Relaxed structures from a DFT study of the etch step *CoCl2 + *Cl → CoCl3(g) (the Co is an adatom, and takes Cl from the terrace) on Co(0001) with 1.2 Cl per nm² on its terrace

They can include metastable forms and reference structures, such as a clean host or a free molecule. Learned potentials proposed many of the starting structures, and made any amorphous part.

A slab (Cl3Co65, net moment 117.4 μB), relaxed in r2SCAN+rVV10 with the first 32 atoms held:
68
Lattice="9.8533 0 0 -4.9267 8.5332 0 0 0 22.5" pbc="T T F"
Co 0 1.422 6
Co 2.463 1.422 6
Co 4.927 1.422 6
Co 7.39 1.422 6
Co -1.232 3.555 6
Co 1.232 3.555 6
Co 3.695 3.555 6
Co 6.158 3.555 6
Co -2.463 5.689 6
Co 0 5.689 6
Co 2.463 5.689 6
Co 4.927 5.689 6
Co -3.695 7.822 6
Co -1.232 7.822 6
Co 1.232 7.822 6
Co 3.695 7.822 6
Co 1.232 0.711 8.001
Co 3.695 0.711 8.001
Co 6.158 0.711 8.001
Co 8.622 0.711 8.001
Co 0 2.844 8.001
Co 2.463 2.844 8.001
Co 4.927 2.844 8.001
Co 7.39 2.844 8.001
Co -1.232 4.978 8.001
Co 1.232 4.978 8.001
Co 3.695 4.978 8.001
Co 6.158 4.978 8.001
Co -2.463 7.111 8.001
Co 0 7.111 8.001
Co 2.463 7.111 8.001
Co 4.927 7.111 8.001
Co 7.387 1.42 10.046
Co -2.454 5.696 10.024
Co 2.438 5.687 10.038
Co -1.238 7.834 10.043
Co 1.226 7.835 10.048
Co -0.005 1.437 10.062
Co 2.451 1.431 10.06
Co 4.923 1.443 10.091
Co 3.702 3.54 10.082
Co 6.13 3.548 10.06
Co -1.232 3.56 10.06
Co 1.23 3.563 10.1
Co 0.006 5.691 10.069
Co 4.92 5.714 10.067
Co -3.715 7.813 10.086
Co 3.709 7.81 10.078
Co 3.678 4.991 11.94
Co 6.196 4.983 11.941
Co 1.229 0.692 11.961
Co 3.684 0.71 11.968
Co 6.16 0.711 11.974
Co 8.608 0.713 11.959
Co -0.045 2.826 12.042
Co 2.478 2.821 12.043
Co 7.39 2.851 11.958
Co -1.25 4.994 11.964
Co -2.451 7.106 11.97
Co -0.004 7.118 11.967
Co 2.449 7.102 11.958
Co 4.929 2.855 12.148
Co 1.225 5.012 12.06
Co 4.915 7.13 12.153
Cl 1.197 3.538 13.877
Co 4.962 4.938 13.885
Cl 5.056 2.838 14.496
Cl 4.847 7.028 14.508

A slab (Cl3Co65, net moment 117.4 μB), relaxed in r2SCAN+rVV10 with the first 32 atoms held:
68
Lattice="9.8533 0 0 -4.9267 8.5332 0 0 0 22.5" pbc="T T F"
Co 0 1.422 6
Co 2.463 1.422 6
Co 4.927 1.422 6
Co 7.39 1.422 6
Co -1.232 3.555 6
Co 1.232 3.555 6
Co 3.695 3.555 6
Co 6.158 3.555 6
Co -2.463 5.689 6
Co 0 5.689 6
Co 2.463 5.689 6
Co 4.927 5.689 6
Co -3.695 7.822 6
Co -1.232 7.822 6
Co 1.232 7.822 6
Co 3.695 7.822 6
Co 1.232 0.711 8.001
Co 3.695 0.711 8.001
Co 6.158 0.711 8.001
Co 8.622 0.711 8.001
Co 0 2.844 8.001
Co 2.463 2.844 8.001
Co 4.927 2.844 8.001
Co 7.39 2.844 8.001
Co -1.232 4.978 8.001
Co 1.232 4.978 8.001
Co 3.695 4.978 8.001
Co 6.158 4.978 8.001
Co -2.463 7.111 8.001
Co 0 7.111 8.001
Co 2.463 7.111 8.001
Co 4.927 7.111 8.001
Co 2.448 1.419 10.043
Co 7.395 1.416 10.043
Co -1.238 3.561 10.045
Co -2.453 5.699 10.019
Co -0.002 1.426 10.05
Co 4.918 1.442 10.086
Co 3.71 3.543 10.06
Co 6.133 3.54 10.073
Co 1.23 3.576 10.057
Co 0.001 5.698 10.098
Co 2.443 5.696 10.064
Co 4.923 5.717 10.059
Co -3.719 7.816 10.086
Co -1.228 7.827 10.052
Co 1.224 7.83 10.082
Co 3.696 7.803 10.092
Co 3.692 4.959 11.931
Co 6.199 4.976 11.937
Co 1.228 0.723 11.974
Co 3.676 0.706 11.963
Co 6.166 0.75 11.962
Co 8.618 0.708 11.964
Co 7.402 2.846 11.971
Co 0.003 2.854 11.968
Co 2.443 2.853 11.961
Co -1.259 4.959 11.967
Co -2.461 7.104 11.961
Co -0.019 7.127 12.05
Co 2.449 7.109 12.035
Co 1.233 4.971 12.073
Co 4.926 7.121 12.141
Co 4.916 2.843 12.161
Co 4.983 4.889 13.884
Cl 1.189 6.42 13.901
Cl 4.886 2.79 14.505
Cl 5.045 6.985 14.494

A slab (Cl3Co65, net moment 117.4 μB), relaxed in r2SCAN+rVV10 with the first 32 atoms held:
68
Lattice="9.8533 0 0 -4.9267 8.5332 0 0 0 22.5" pbc="T T F"
Co 0 1.422 6
Co 2.463 1.422 6
Co 4.927 1.422 6
Co 7.39 1.422 6
Co -1.232 3.555 6
Co 1.232 3.555 6
Co 3.695 3.555 6
Co 6.158 3.555 6
Co -2.463 5.689 6
Co 0 5.689 6
Co 2.463 5.689 6
Co 4.927 5.689 6
Co -3.695 7.822 6
Co -1.232 7.822 6
Co 1.232 7.822 6
Co 3.695 7.822 6
Co 1.232 0.711 8.001
Co 3.695 0.711 8.001
Co 6.158 0.711 8.001
Co 8.622 0.711 8.001
Co 0 2.844 8.001
Co 2.463 2.844 8.001
Co 4.927 2.844 8.001
Co 7.39 2.844 8.001
Co -1.232 4.978 8.001
Co 1.232 4.978 8.001
Co 3.695 4.978 8.001
Co 6.158 4.978 8.001
Co -2.463 7.111 8.001
Co 0 7.111 8.001
Co 2.463 7.111 8.001
Co 4.927 7.111 8.001
Co 7.382 1.424 10.044
Co 3.682 3.538 10.035
Co -2.467 5.693 10.049
Co 1.215 7.835 10.025
Co 0.004 1.432 10.06
Co 2.451 1.419 10.094
Co 4.905 1.419 10.067
Co -1.239 3.557 10.053
Co 1.236 3.574 10.1
Co 6.144 3.561 10.051
Co 0.009 5.682 10.077
Co 2.433 5.684 10.066
Co 4.923 5.718 10.065
Co -3.719 7.828 10.104
Co -1.25 7.83 10.063
Co 3.71 7.814 10.068
Co 3.703 4.948 11.934
Co 2.442 7.15 11.946
Co 1.181 0.712 12.042
Co 3.724 0.69 12.05
Co 6.157 0.718 11.966
Co 8.603 0.721 11.963
Co 7.381 2.838 11.973
Co -0.03 2.857 11.966
Co 2.478 2.885 12.041
Co 4.946 2.855 11.966
Co -1.241 4.984 11.968
Co 6.149 4.971 11.975
Co -2.468 7.086 11.97
Co 0.005 7.125 11.956
Co 1.208 4.984 12.138
Co 4.913 7.102 12.155
Cl 2.457 1.42 13.871
Co 3.112 6.056 13.875
Cl 1.231 5.125 14.489
Cl 4.979 7.014 14.505

A slab (Cl3Co65, net moment 117.6 μB), relaxed in r2SCAN+rVV10 with the first 32 atoms held:
68
Lattice="9.8533 0 0 -4.9267 8.5332 0 0 0 22.5" pbc="T T F"
Co 0 1.422 6
Co 2.463 1.422 6
Co 4.927 1.422 6
Co 7.39 1.422 6
Co -1.232 3.555 6
Co 1.232 3.555 6
Co 3.695 3.555 6
Co 6.158 3.555 6
Co -2.463 5.689 6
Co 0 5.689 6
Co 2.463 5.689 6
Co 4.927 5.689 6
Co -3.695 7.822 6
Co -1.232 7.822 6
Co 1.232 7.822 6
Co 3.695 7.822 6
Co 1.232 0.711 8.001
Co 3.695 0.711 8.001
Co 6.158 0.711 8.001
Co 8.622 0.711 8.001
Co 0 2.844 8.001
Co 2.463 2.844 8.001
Co 4.927 2.844 8.001
Co 7.39 2.844 8.001
Co -1.232 4.978 8.001
Co 1.232 4.978 8.001
Co 3.695 4.978 8.001
Co 6.158 4.978 8.001
Co -2.463 7.111 8.001
Co 0 7.111 8.001
Co 2.463 7.111 8.001
Co 4.927 7.111 8.001
Co -1.241 7.828 10.035
Co -0.015 1.432 10.08
Co 2.453 1.433 10.06
Co 4.925 1.433 10.055
Co 7.387 1.413 10.054
Co 3.686 3.535 10.066
Co -1.225 3.563 10.055
Co 1.233 3.56 10.091
Co 6.146 3.563 10.076
Co -2.473 5.685 10.055
Co 0.001 5.695 10.058
Co 2.458 5.692 10.069
Co 4.94 5.708 10.067
Co -3.71 7.826 10.061
Co 1.228 7.818 10.058
Co 3.692 7.818 10.091
Co 7.408 2.834 11.948
Co 3.731 4.957 11.926
Co 1.241 0.706 11.964
Co 3.691 0.709 11.963
Co 6.126 0.728 11.959
Co 8.605 0.743 12.037
Co -0.035 2.844 12.041
Co 2.447 2.815 12.044
Co -1.262 4.997 11.959
Co 1.193 5.008 12.046
Co -2.465 7.116 11.963
Co -0.021 7.123 11.972
Co 2.418 7.13 12.047
Co 4.943 7.14 12.047
Co 4.93 2.843 12.056
Co 6.161 4.975 12.056
Co 2.644 5.582 13.915
Cl 4.836 4.316 13.999
Cl 1.351 3.64 14.093
Cl 3.675 7.674 14.094

A slab (Cl3Co65, net moment 117.6 μB), relaxed in r2SCAN+rVV10 with the first 32 atoms held:
68
Lattice="9.8533 0 0 -4.9267 8.5332 0 0 0 22.5" pbc="T T F"
Co 0 1.422 6
Co 2.463 1.422 6
Co 4.927 1.422 6
Co 7.39 1.422 6
Co -1.232 3.555 6
Co 1.232 3.555 6
Co 3.695 3.555 6
Co 6.158 3.555 6
Co -2.463 5.689 6
Co 0 5.689 6
Co 2.463 5.689 6
Co 4.927 5.689 6
Co -3.695 7.822 6
Co -1.232 7.822 6
Co 1.232 7.822 6
Co 3.695 7.822 6
Co 1.232 0.711 8.001
Co 3.695 0.711 8.001
Co 6.158 0.711 8.001
Co 8.622 0.711 8.001
Co 0 2.844 8.001
Co 2.463 2.844 8.001
Co 4.927 2.844 8.001
Co 7.39 2.844 8.001
Co -1.232 4.978 8.001
Co 1.232 4.978 8.001
Co 3.695 4.978 8.001
Co 6.158 4.978 8.001
Co -2.463 7.111 8.001
Co 0 7.111 8.001
Co 2.463 7.111 8.001
Co 4.927 7.111 8.001
Co -0.005 1.442 10.064
Co 2.457 1.434 10.059
Co 4.93 1.418 10.062
Co 7.37 1.413 10.054
Co -1.222 3.552 10.052
Co 1.231 3.551 10.101
Co 3.677 3.554 10.053
Co 6.15 3.576 10.052
Co -2.479 5.686 10.06
Co 0.002 5.7 10.062
Co 2.458 5.692 10.057
Co 4.932 5.706 10.091
Co -3.712 7.826 10.063
Co -1.238 7.818 10.056
Co 1.204 7.833 10.085
Co 3.698 7.821 10.056
Co 4.932 2.819 11.946
Co -1.257 4.986 11.948
Co 1.224 0.698 11.968
Co 3.668 0.722 11.959
Co 8.634 0.732 11.957
Co 7.386 2.841 11.951
Co 3.718 4.945 11.973
Co 1.211 4.994 12.008
Co -2.46 7.123 11.961
Co 2.468 7.15 11.964
Co 6.161 0.739 12.073
Co -0.038 2.849 12.062
Co 2.487 2.829 12.063
Co 6.18 4.952 12.057
Co -0.045 7.099 12.053
Co 4.915 7.145 12.075
Co 2.558 5.792 13.901
Cl 1.361 3.722 14.061
Cl 4.874 5.644 14.08
Cl 1.139 7.683 14.07

A slab (Cl3Co65, net moment 117.7 μB), relaxed in r2SCAN+rVV10 with the first 32 atoms held:
68
Lattice="9.8533 0 0 -4.9267 8.5332 0 0 0 22.5" pbc="T T F"
Co 0 1.422 6
Co 2.463 1.422 6
Co 4.927 1.422 6
Co 7.39 1.422 6
Co -1.232 3.555 6
Co 1.232 3.555 6
Co 3.695 3.555 6
Co 6.158 3.555 6
Co -2.463 5.689 6
Co 0 5.689 6
Co 2.463 5.689 6
Co 4.927 5.689 6
Co -3.695 7.822 6
Co -1.232 7.822 6
Co 1.232 7.822 6
Co 3.695 7.822 6
Co 1.232 0.711 8.001
Co 3.695 0.711 8.001
Co 6.158 0.711 8.001
Co 8.622 0.711 8.001
Co 0 2.844 8.001
Co 2.463 2.844 8.001
Co 4.927 2.844 8.001
Co 7.39 2.844 8.001
Co -1.232 4.978 8.001
Co 1.232 4.978 8.001
Co 3.695 4.978 8.001
Co 6.158 4.978 8.001
Co -2.463 7.111 8.001
Co 0 7.111 8.001
Co 2.463 7.111 8.001
Co 4.927 7.111 8.001
Co 2.461 1.411 10.026
Co 7.381 1.421 10.043
Co -2.46 5.684 10.041
Co -1.231 7.821 10.038
Co 0.001 1.435 10.059
Co 4.911 1.446 10.089
Co -1.231 3.545 10.071
Co 6.127 3.547 10.083
Co 1.216 3.569 10.09
Co 3.701 3.562 10.067
Co 0.008 5.688 10.072
Co 2.438 5.695 10.077
Co 4.938 5.711 10.056
Co -3.706 7.818 10.059
Co 1.235 7.828 10.053
Co 3.695 7.818 10.083
Co 2.461 2.784 11.943
Co 1.222 0.687 11.961
Co 3.676 0.693 11.969
Co 6.156 0.701 11.96
Co 8.625 0.748 11.957
Co 7.397 2.844 11.963
Co -1.246 4.992 11.962
Co 3.711 5.019 11.954
Co 6.184 4.979 11.956
Co -2.468 7.115 11.966
Co 0.002 7.122 11.961
Co 2.453 7.12 12.047
Co -0.01 2.834 12.082
Co 1.202 4.969 12.083
Co 4.919 7.126 12.073
Co 4.946 2.828 12.161
Co 3.255 3.841 13.913
Cl 3.642 6.351 14.004
Cl 0.968 3.858 14.174
Cl 5.187 2.96 14.518
